Relaxed crystal structures

Te2SeO7 (Pmn21), relaxed in r2SCAN+rVV10:
{"group": "Pmn2_1", "cell": {"a": 8.577, "b": 7.371, "c": 4.768}, "sites": [["Te", "4b", 0.2062, 0.1709, 0], ["Se", "2a", 0, 0.4595, 0.4315], ["O", "2a", 0, 0.103, 0.1293], ["O", "2a", 0, 0.3027, 0.6792], ["O", "2a", 0, 0.6649, 0.5561], ["O", "4b", 0.1588, 0.431, 0.2363], ["O", "4b", 0.2147, 0.9165, 0.8469]]}

La4O4Se2S (Amm2), relaxed in r2SCAN+rVV10:
{"group": "Amm2", "cell": {"a": 8.456, "b": 4.071, "c": 13.065}, "sites": [["La", "2a", 0, 0, 0.995], ["La", "2b", 0.5, 0, 0.0208], ["La", "4c", 0.2324, 0, 0.6876], ["O", "2a", 0, 0, 0.5843], ["O", "2b", 0.5, 0, 0.6199], ["O", "4c", 0.2414, 0, 0.0907], ["S", "2a", 0, 0, 0.3103], ["Se", "4c", 0.3533, 0, 0.3598]]}

Cs(H2SeO3)(HSeO3) (P1), relaxed in r2SCAN+rVV10:
{"group": "P1", "cell": {"a": 5.778, "b": 6.426, "c": 9.118, "alpha": 91.9, "beta": 105.09, "gamma": 91.68}, "sites": [["Cs", "1a", 0, 0, 0], ["Cs", "1a", 0.2355, 0.5281, 0.3176], ["H", "1a", 0.3338, 0.0608, 0.4066], ["H", "1a", 0.5749, 0.78, 0.6611], ["H", "1a", 0.5873, 0.28, 0.131], ["H", "1a", 0.6552, 0.7742, 0.1966], ["H", "1a", 0.6347, 0.2967, 0.6437], ["H", "1a", 0.9103, 0.4711, 0.9191], ["Se", "1a", 0.3087, 0.0334, 0.6984], ["Se", "1a", 0.5197, 0.5183, 0.9366], ["Se", "1a", 0.7253, 0.0385, 0.3845], ["Se", "1a", 0.9479, 0.5292, 0.6332], ["O", "1a", 0.0489, 0.4161, 0.8011], ["O", "1a", 0.1988, 0.1227, 0.5235], ["O", "1a", 0.3947, 0.7807, 0.6471], ["O", "1a", 0.4064, 0.0272, 0.3172], ["O", "1a", 0.4422, 0.3266, 0.0512], ["O", "1a", 0.4802, 0.7351, 0.0299], ["O", "1a", 0.579, 0.1549, 0.76], ["O", "1a", 0.6678, 0.3882, 0.5605], ["O", "1a", 0.7648, 0.7909, 0.3036], ["O", "1a", 0.7908, 0.1972, 0.2607], ["O", "1a", 0.8369, 0.5054, 0.0079], ["O", "1a", 0.8531, 0.7591, 0.6806]]}

Nb2O2(Se2O5)(SeO3)2 (P1), relaxed in r2SCAN+rVV10:
{"group": "P1", "cell": {"a": 11.357, "b": 6.625, "c": 7.513, "alpha": 89.8, "beta": 109.26, "gamma": 90.87}, "sites": [["Nb", "1a", 0, 0.0018, 0], ["Nb", "1a", 0.004, 0.9989, 0.5032], ["Nb", "1a", 0.3541, 0.5147, 0.9403], ["Nb", "1a", 0.3478, 0.4914, 0.4387], ["Se", "1a", 0.0141, 0.4536, 0.745], ["Se", "1a", 0.0091, 0.5483, 0.2419], ["Se", "1a", 0.3401, 0.0524, 0.1597], ["Se", "1a", 0.3424, 0.9546, 0.6606], ["Se", "1a", 0.6517, 0.4907, 0.4362], ["Se", "1a", 0.6748, 0.5331, 0.9432], ["Se", "1a", 0.675, 0.0809, 0.7803], ["Se", "1a", 0.6709, 0.9377, 0.2846], ["O", "1a", 0.0023, 0.0788, 0.2309], ["O", "1a", 0.0073, 0.9187, 0.7339], ["O", "1a", 0.0187, 0.2938, 0.5669], ["O", "1a", -0.0004, 0.7068, 0.0556], ["O", "1a", 0.1701, 0.4942, 0.8534], ["O", "1a", 0.1668, 0.516, 0.3113], ["O", "1a", 0.1843, 0.0068, 0.0636], ["O", "1a", 0.1878, 0.9972, 0.5606], ["O", "1a", 0.3382, 0.209, 0.339], ["O", "1a", 0.338, 0.7973, 0.8402], ["O", "1a", 0.3397, 0.4223, 0.6674], ["O", "1a", 0.3719, 0.5794, 0.1838], ["O", "1a", 0.3591, 0.216, 0.9939], ["O", "1a", 0.3606, 0.7882, 0.4968], ["O", "1a", 0.5337, 0.4683, 0.5373], ["O", "1a", 0.5337, 0.5262, 0.986], ["O", "1a", 0.5883, 0.1193, 0.3294], ["O", "1a", 0.5853, 0.9173, 0.8402], ["O", "1a", 0.6991, 0.2614, 0.9737], ["O", "1a", 0.664, 0.7688, 0.4711], ["O", "1a", 0.7703, 0.4231, 0.6162], ["O", "1a", 0.7691, 0.598, 0.1526], ["O", "1a", 0.8218, 0.0209, 0.3969], ["O", "1a", 0.8178, 0.9714, 0.8803], ["O", "1a", 0.9903, 0.2886, 0.9055], ["O", "1a", 1.0016, 0.7102, 0.4134]]}

CsGa3(SeO3)2F6 (P63mc), relaxed in r2SCAN+rVV10:
{"group": "P6_3mc", "cell": {"a": 7.179, "c": 11.655}, "sites": [["Cs", "2b", "1/3", "2/3", -0.0008], ["Ga", "6c", 0.1663, 0.8337, 0.3065], ["Se", "2a", 0, 0, 0.0895], ["Se", "2b", "1/3", "2/3", 0.5256], ["O", "6c", 0.1242, 0.8758, 0.1517], ["O", "6c", 0.2092, 0.7908, 0.464], ["F", "6c", 0.1274, 0.8726, 0.8471], ["F", "6c", 0.4606, 0.5394, 0.2697]]}
